Relaxed structures: amorphous La75Zr19Al6 oxide

A learned potential made each cell by melting and quenching, and DFT then relaxed it at 0 K.

A cell of the glass, with its volume free (Al2La28O59Zr7), relaxed in r2SCAN+rVV10:
96
Lattice="11.5165 0 0 0 11.5165 0 0 0 11.5165" pbc="T T T"
O 6.791 6.604 0.121
La 8.469 1.826 0.208
La 8.66 8.36 0.206
Al 9.567 5.16 0.418
La 4.767 7.744 0.354
O 6.436 9.342 0.4
O 6.353 0.497 0.85
O 10.946 4.179 0.818
O 10.694 9.402 0.819
O 4.723 4.085 0.851
O 2.676 6.761 1.131
La 1.355 8.846 1.222
O 3.491 9.659 1.243
O 1.978 4.141 1.638
La 0.966 1.883 1.653
O 3.246 1.122 1.801
O 9.249 6.161 1.867
La 6.964 5.136 1.974
O 10.045 1.24 2.059
Zr 6.722 10.391 2.15
O 1.029 11.094 2.193
La 5.275 2.107 2.253
Zr 3.454 5.251 2.413
O 7.631 2.83 2.462
O 8.336 9.086 2.473
O 5.113 6.565 2.567
La 10.371 10.586 2.927
La 0.069 4.76 3.248
O 7.771 0.105 3.445
O 5.396 10.077 3.504
La 3.068 10.895 3.649
O 4.699 4.097 3.666
Zr 8.828 1.867 3.82
O 1.43 2.938 3.997
O 2.297 5.805 3.982
La 8.905 7.449 4.15
O 0.913 9.216 4.237
O 4.7 1.131 4.253
O 10.11 3.384 4.386
O 7.572 5.573 4.394
O 10.866 6.296 4.824
O 10.315 0.45 4.894
La 5.389 6.031 5.101
La 3.582 2.803 5.357
La 1.498 7.37 5.467
La 6.333 11.455 5.495
O 2.032 0.404 5.591
O 7.923 1.998 5.642
La 0.28 2.077 5.741
O 9.487 9.035 5.732
La 8.921 4.508 6.215
O 6.897 7.808 6.258
O 4.501 10.296 6.322
La 11.416 10.237 6.371
O 3.723 6.973 6.466
O 4.786 4.31 6.764
O 5.04 1.478 7.078
O 2.064 3.026 7.296
O 10.362 3.106 7.326
Zr 8.405 8.636 7.487
O 1.931 9.532 7.463
La 3.136 0.107 7.611
La 5.015 8.538 7.647
O 7.668 10.593 7.589
O 9.108 6.493 7.767
O 1.083 7.027 7.805
O 11.397 0.433 7.928
La 8.922 1.367 7.882
O 7.502 3.815 7.976
La 3.061 5.194 8.098
Zr 5.783 2.79 8.404
O 10.286 8.919 8.534
Zr 10.836 6.775 8.883
O 7.117 8.256 9.118
La 0.503 2.693 9.193
O 0.152 4.982 9.244
Zr 2.005 8.474 9.171
O 4.294 10.203 9.312
O 7.135 1.54 9.381
O 5.207 4.505 9.521
O 3.589 7.304 9.502
La 7.398 5.678 9.583
La 6.62 10.786 9.94
O 10.031 1.658 10.043
O 4.491 1.995 10.044
O 2.619 4.059 10.192
La 10.959 10.919 10.254
O 0.624 7.549 10.402
O 1.667 9.943 10.533
O 9.633 6.343 10.598
Al 4.227 3.617 10.736
O 1.27 1.173 10.922
O 8.714 10.755 10.869
La 3.322 0.008 11.273
La 1.218 5.419 11.337
O 8.178 4.189 11.447

A cell of the glass, with its volume free (Al3La29O62Zr7), relaxed in r2SCAN+rVV10:
101
Lattice="11.6276 0 0 0 11.6276 0 0 0 11.6276" pbc="T T T"
O 6.018 3.742 0.116
Al 9.808 9.412 0.086
O 7.752 9.614 0.327
O 9.467 7.652 0.563
O 3.649 0.39 0.921
Zr 2.101 4.413 0.931
La 5.08 9.821 0.859
La 0.633 0.972 1.043
O 7.125 6.134 1.041
La 10.223 5.149 1.349
La 1.439 8.662 1.32
Al 6.989 4.435 1.43
O 0.987 6.305 1.531
O 10.239 10.464 1.463
La 8.892 0.878 1.6
O 8.485 3.565 1.58
La 5.35 1.839 1.713
La 4.799 6.473 1.669
O 1.412 2.862 2.089
Zr 8.042 7.888 2.119
O 1.228 10.742 2.372
O 3.441 8.352 2.532
O 6.162 8.208 2.639
O 3.247 4.929 2.66
O 5.953 4.144 2.843
O 5.349 11.137 2.828
O 10.723 1.231 3.033
O 8.75 6.244 3.01
O 7.312 1.649 3.121
O 10.962 4.746 3.516
La 3.077 11.387 3.505
O 8.839 8.92 3.7
La 10.922 10.578 3.798
La 1.416 6.142 3.911
O 4.276 1.928 3.954
La 0.352 2.746 4.322
La 8.303 3.588 4.305
O 0.265 8.422 4.33
Zr 4.319 4.017 4.373
La 6.379 0.346 4.744
La 4.695 8.201 4.688
O 5.042 5.868 4.879
La 9.889 6.856 4.903
O 1.231 0.501 5.041
O 2.383 4.04 5.076
Al 8.181 9.528 5.228
O 8.847 11.149 5.233
O 6.475 9.651 5.529
O 3.45 10.07 5.461
O 2.587 7.155 5.622
O 10.114 2.906 5.796
O 8.204 5.366 5.893
O 7.58 1.991 6.021
O 11.561 5.84 6.058
O 5.148 3.526 6.301
O 8.947 8.489 6.383
La 1.528 8.915 6.388
La 2.845 1.155 6.658
O 5.2 0.641 6.841
La 9.523 1.021 7.017
La 5.978 5.649 7.112
La 1.896 5.121 7.205
O 4.885 7.808 7.522
Zr 6.286 2.269 7.606
La 9.712 4.653 7.598
O 11.049 10.181 7.614
La 5.257 10.052 7.707
O 1.752 2.637 7.836
Zr 9.412 9.126 8.247
O 7.398 3.838 8.26
O 2.908 10.948 8.258
O 7.619 0.88 8.734
O 9.993 2.573 8.687
O 0.146 4.912 8.708
O 3.636 5.189 8.692
O 1.491 7.784 8.671
O 7.454 9.505 8.683
O 9.628 7.304 8.923
O 4.952 2.473 9.22
O 5.925 5.735 9.616
La 0.995 10.106 9.553
La 3.787 7.438 9.705
La 0.39 2.784 9.757
O 9.515 10.281 10.117
O 5.45 10.714 10.135
Zr 4.557 4.228 10.223
La 11.477 6.569 10.21
Zr 7.464 11.004 10.238
La 3.625 0.744 10.263
O 1.276 0.61 10.44
La 8.308 2.931 10.426
La 7.568 6.993 10.501
O 9.22 5.086 10.589
O 11.493 8.861 11.149
O 2.764 9.257 11.136
O 3.047 3.063 11.233
O 0.432 4.457 11.427
O 5.369 7.834 11.381
O 3.47 5.669 11.466
O 7.14 0.913 11.616
O 10.266 1.877 11.594

A cell of the glass, with its volume free (Al2La30O64Zr8), relaxed in r2SCAN+rVV10:
104
Lattice="11.8304 0 0 0 11.8304 0 0 0 11.8304" pbc="T T T"
O 7.159 4.977 0.167
O 4.217 2.994 0.306
La 4.867 5.37 0.39
Zr 4.934 8.817 0.397
O 9.001 11.646 0.378
La 11.192 6.886 0.489
O 8.986 7.689 0.644
O 11.312 9.917 0.553
O 6.256 10.277 0.564
La 1.826 3.084 0.703
La 4.249 0.433 1.046
O 3.399 10.04 1.278
La 10.254 1.494 1.575
O 4.503 7.34 1.725
La 8.274 9.785 1.818
O 3.082 4.692 1.954
O 5.984 1.877 2.116
La 8.142 5.595 2.128
O 1.054 8.406 2.279
Al 11.646 9.691 2.273
O 0.192 2.846 2.419
O 9.059 3.441 2.509
O 11.426 5.614 2.53
O 3.016 1.779 2.595
Zr 4.428 3.269 2.918
O 5.925 4.826 3.02
O 8.565 0.007 3.102
O 7.59 7.72 3.062
O 0.461 11.163 3.092
O 10.204 9.267 3.217
La 1.846 6.173 3.319
La 2.721 9.889 3.507
Zr 10.7 4.058 3.713
O 5.136 9.721 3.726
La 7.596 1.962 3.92
La 5.528 7.321 3.921
La 1.247 1.619 4.159
O 10.262 1.943 4.303
O 3.197 7.831 4.392
O 3.392 4.275 4.526
O 9.452 5.421 4.55
O 5.178 2.255 4.702
La 10.236 11.243 4.728
La 9.11 7.825 4.947
O 0.197 3.687 5.266
O 3.586 11.383 5.356
O 7.343 9.452 5.573
Zr 5.456 10.181 5.636
O 1.331 6.425 5.699
O 6.912 6.358 5.72
La 5.484 4.488 5.784
O 0.153 0.438 5.892
O 7.656 3.215 5.993
Zr 4.269 1.293 6.328
O 2.403 2.013 6.268
Zr 2.716 7.734 6.437
O 10.245 9.544 6.356
O 9.025 0.519 6.637
La 2.007 4.412 6.627
O 1.444 9.306 6.602
La 10.655 2.148 6.775
O 3.996 5.996 6.824
O 4.527 8.89 6.846
O 6.001 11.798 6.816
La 8.578 5.22 6.976
O 9.782 7.056 7.185
La 1.605 11.498 7.417
O 5.038 2.848 7.477
La 8.36 10.196 7.612
La 7.355 1.825 7.902
La 11.5 8.207 7.943
O 3.675 0.481 8.256
O 2.345 7.361 8.431
O 9.211 3.423 8.537
O 0.638 5.023 8.568
O 11.73 1.428 8.751
La 5.052 7.125 8.773
O 6.719 8.915 8.838
O 7.214 5.71 8.999
La 5.254 10.772 9.246
O 7.877 0.016 9.441
O 9.826 9.237 9.351
O 0.849 11.081 9.692
La 4.141 2.534 9.769
O 6.643 2.869 9.948
Zr 1.748 6.024 9.89
O 1.828 2.671 10.072
La 11.192 3.532 10.063
O 3.682 5.417 10.126
Al 1.106 1.015 10.29
La 8.198 7.585 10.291
Zr 8.07 4.274 10.358
La 10.247 11.304 10.381
O 3.939 9.214 10.47
O 9.722 5.578 10.617
O 0.783 7.68 10.63
O 5.193 0.632 10.725
O 5.874 7.375 11.119
O 9.103 2.748 11.384
La 1.711 9.803 11.435
O 2.363 0.496 11.516
O 11.638 1.442 11.491
O 0.763 5.031 11.456
La 7.239 1.251 11.643

A cell of the glass, with its volume free (Al2La28O59Zr7), relaxed in r2SCAN+rVV10:
96
Lattice="11.3852 0 0 0 11.3852 0 0 0 11.3852" pbc="T T T"
Zr 4.134 3.851 0.098
O 4.06 0.115 0.227
O 5.717 2.569 0.234
O 7.476 5.814 0.222
La 9.569 7.04 0.195
O 7.475 8.462 0.332
O 8.906 1.612 1.033
La 7.719 3.673 0.967
La 1.761 0.406 1.116
La 2.984 6.976 1.24
O 0.51 7.329 1.22
La 8.706 10.388 1.158
O 0.645 3.034 1.548
O 4.891 5.19 1.523
Zr 5.165 1.188 1.633
O 4.943 8.225 1.617
O 6.435 11.032 1.676
O 11.044 10.99 1.739
O 2.352 9.532 1.925
O 3.545 2.664 1.982
La 6.828 7.068 2.224
La 11.288 5.327 2.412
O 9.027 5.076 2.661
O 9.265 8.451 2.695
La 10.268 1.594 2.938
O 6.299 2.567 2.873
La 0.365 9.078 2.995
O 2.413 5.145 3.25
Zr 1.893 2.965 3.266
O 1.439 1.062 3.441
O 4.483 0.425 3.514
La 4.234 9.412 3.61
La 4.81 4.214 3.68
O 8.863 11.107 3.735
O 6.683 8.7 4.114
O 0.093 3.567 4.16
O 0.697 6.987 4.217
O 6.491 5.623 4.31
La 6.78 0.812 4.358
O 3.755 7.242 4.58
Zr 8.636 9.134 4.613
O 8.651 2.408 4.727
Al 2.285 6.274 4.659
O 2.93 3.048 5.031
La 8.615 4.731 5.015
O 2.111 9.861 5.113
O 10.702 9.505 5.401
La 3.263 0.81 5.606
O 8.789 7.385 5.671
O 4.765 10.035 6.037
Al 0.716 10.357 6.044
O 5.454 1.643 6.083
La 6.196 7.209 6.095
O 0.496 0.707 6.194
La 9.452 0.809 6.329
O 1.89 5.741 6.304
O 7.964 10.269 6.281
La 0.887 3.519 6.53
La 11.178 7.174 6.457
O 10.388 5.034 6.564
O 7.179 5.229 7.276
La 3.267 8.848 7.281
O 4.477 6.862 7.652
O 1.153 10.031 7.729
O 7.77 1.446 7.754
O 10.597 2.36 7.8
La 6.176 10.966 7.766
O 2.411 1.485 7.964
La 6.186 3.14 7.964
Zr 0.511 0.726 8.533
O 0.938 7.399 8.512
O 6.61 8.491 8.533
O 10.106 11.143 8.47
La 9.777 4.613 8.82
La 8.824 9.146 8.802
O 0.909 4.268 8.923
La 2.721 5.853 8.899
O 4.12 10.305 8.95
O 5.25 1.39 9.052
O 9.024 6.801 9.285
La 6.577 6.308 9.468
Zr 3.492 0.792 9.623
O 4.781 4.613 9.702
O 7.925 3.538 9.763
La 8.858 1.351 9.898
O 7.575 10.774 10.059
O 1.597 11.211 10.13
La 1.071 8.93 10.195
O 11.283 1.834 10.268
O 3.164 7.738 10.456
O 2.715 2.414 10.774
O 10.171 9.112 10.76
Zr 0.841 3.532 10.857
La 5.499 9.561 11.073
O 10.584 4.783 11.225
O 2.362 5.001 11.33

A cell of the glass, with its volume free (Al3La29O62Zr7), relaxed in r2SCAN+rVV10:
101
Lattice="11.7418 0 0 0 11.7418 0 0 0 11.7418" pbc="T T T"
Zr 8.671 4.242 0.054
O 4.37 4.91 0.15
O 9.498 2.42 0.394
O 1.679 5.809 0.359
O 0.795 8.621 0.512
O 3.46 11.389 0.615
Zr 1.976 0.911 0.789
La 8.015 0.53 1.164
O 6.489 10.355 1.326
O 10.154 5.054 1.434
La 2.831 7.967 1.362
O 9.931 8.047 1.379
O 0.476 11.497 1.414
O 5.175 2.205 1.64
O 7.376 4.405 1.605
O 6.777 7.654 1.723
La 3.183 3.93 2.035
La 11.375 9.489 2.546
La 10.733 2.973 2.55
Al 6.319 9.104 2.64
O 2.578 1.473 2.687
La 8.608 6.384 2.652
La 4.573 0.005 2.775
O 9.618 0.763 2.93
O 1.06 3.932 2.986
O 4.554 9.138 2.992
O 3.151 6.16 3.059
O 6.66 0.756 3.345
O 1.532 8.548 3.348
La 6.51 3.103 3.397
La 0.714 6.108 3.955
O 10.427 7.266 3.985
O 7.44 9.361 4.007
O 4.25 3.569 4.116
O 6.827 5.461 4.332
Al 10.433 0.427 4.421
O 9.452 3.968 4.445
O 11.668 1.697 4.558
O 10.934 10.53 4.752
La 4.434 5.722 4.917
La 2.12 2.553 5.001
La 3.094 8.85 5.034
O 4.686 10.999 5.257
La 7.281 11.587 5.349
La 9.367 8.587 5.584
O 7.184 2.821 5.722
O 0.378 4.195 5.689
O 1.942 6.846 5.737
Zr 8.002 4.755 5.825
O 9.549 0.963 5.861
Zr 10.551 2.824 6.132
O 3.376 4.498 6.743
O 8.309 6.716 6.713
O 2.72 1.099 6.769
O 2.454 10.07 6.848
O 4.559 7.144 6.896
O 8.025 9.948 6.995
La 0.224 11.095 7.125
O 10.945 8.935 7.183
Zr 4.158 11.423 7.202
O 6.163 0.343 7.347
O 9.436 4.097 7.289
O 6.502 4.743 7.352
O 0.063 2.074 7.545
La 1.21 5.39 7.504
La 6.413 8.422 7.755
La 6.697 2.463 8.05
Zr 4.694 5.346 8.135
O 4.618 9.779 8.405
O 8.648 1.789 8.836
Al 11.332 8.444 8.786
La 8.434 5.702 8.946
La 2.347 1.975 8.959
O 0.444 6.956 9.043
La 2.814 8.412 8.956
La 8.398 11.246 9.033
O 10.66 11.577 8.971
O 0.887 9.649 9.142
O 4.102 0.591 9.238
O 3.094 6.097 9.235
O 6.076 6.566 9.224
O 4.261 3.666 9.291
O 1.186 3.981 9.508
La 10.684 2.357 9.687
O 7.005 9.382 9.841
O 10.13 8.461 10.059
O 7.184 3.976 10.35
O 10.065 4.637 10.264
O 0.917 0.998 10.674
Zr 2.604 4.755 10.711
La 5.107 10.636 10.705
O 6.681 0.678 10.839
La 11.532 10.62 10.993
O 4.088 8.353 11.103
La 5.347 2.597 11.192
O 8.275 6.379 11.326
La 5.85 6.529 11.517
La 11.209 6.661 11.514
O 9.263 10.913 11.54
O 2.726 2.773 11.633
La 8.284 8.811 11.712

A cell of the glass, with its volume free (Al2La30O64Zr8), relaxed in r2SCAN+rVV10:
104
Lattice="11.8796 0 0 0 11.8796 0 0 0 11.8796" pbc="T T T"
O 9.274 5.462 0.109
La 4.387 0.911 0.217
O 11.803 8.386 0.236
Zr 7.882 7.042 0.28
La 4.422 6.827 0.421
O 8.822 11.624 0.416
O 2.477 11.426 0.522
O 2.594 2.394 0.569
O 8.662 2.837 0.571
O 1.203 4.92 0.836
Zr 1.027 0.955 0.889
O 6.333 8.22 0.944
O 5.884 2.555 1.148
La 11.239 6.261 1.19
La 9.995 9.742 1.159
O 5.985 11.335 1.203
Al 8.799 4.356 1.432
La 1.826 9.383 1.418
O 11.748 11.299 1.433
O 7.195 5.059 1.846
O 3.919 5 1.879
O 9.08 7.612 1.909
La 7.694 1.038 2.074
Zr 2.236 3.72 2.102
O 3.698 8.084 2.352
O 1.033 1.958 2.696
Zr 5.512 3.794 2.729
O 9.833 4.798 2.813
La 5.678 9.617 2.829
O 0.554 7.191 3.084
O 9.684 1.564 3.212
O 3.823 2.885 3.468
O 10.338 10.043 3.52
O 1.223 10.085 3.714
O 7.228 11.321 3.814
O 6.696 2.566 3.914
O 1.704 4.608 3.897
La 11.47 0.364 3.999
La 3.344 6.417 3.952
La 7.874 6.396 3.955
O 5.557 5.415 4.125
Zr 11.687 8.667 4.213
O 6.893 8.454 4.537
La 11.429 5.217 4.642
O 4.506 10.461 4.644
La 8.938 2.567 5.081
O 10.132 7.451 5.057
La 8.705 10.004 5.222
La 5.727 0.478 5.302
La 2.233 2.779 5.503
O 8.037 4.723 5.617
O 9.743 0.312 5.734
O 11.521 3.155 5.721
O 3.304 7.955 5.738
La 2.347 10.25 5.852
O 1.392 0.577 6.015
La 5.646 4.048 6.146
O 0.353 8.927 6.059
O 4.272 2.124 6.43
O 0.937 6.321 6.378
La 5.443 8.932 6.497
O 3.636 5.345 6.56
O 7.143 1.844 6.671
O 10.543 5.368 6.905
Al 2.562 6.755 6.867
O 7.15 10.647 6.857
Zr 10.985 7.452 7.156
O 6.748 6.982 7.359
O 9.902 9.317 7.374
O 4.21 10.819 7.408
Zr 11.512 3.842 7.828
La 8.742 0.563 7.854
O 1.4 2.763 7.862
La 8.376 5.116 7.919
Zr 1.194 0.668 8.12
O 1.406 10.539 8.317
O 2.946 7.485 8.422
O 9.808 3.049 8.464
O 6.172 4.25 8.465
La 5.122 1.281 8.602
O 9.436 6.987 8.552
La 7.978 8.658 8.672
O 11.191 0.474 8.802
O 0.11 7.993 8.797
La 5.012 6.319 8.93
O 5.594 8.741 9.293
La 11.136 10.018 9.296
O 2.699 0.932 9.411
O 0.482 4.789 9.411
La 3.497 9.966 9.497
O 8.848 10.866 9.56
O 7.448 1.619 9.888
La 1.422 6.821 10.21
La 2.235 3.321 10.265
O 5.122 11.492 10.285
O 4.635 2.615 10.389
O 3.382 5.472 10.497
La 9.732 1.485 10.845
La 6.64 3.575 10.939
O 6.467 6.071 10.928
O 8.604 8.556 11.113
La 6.989 10.494 11.15
O 0.116 1.841 11.273
O 2.898 8.374 11.373
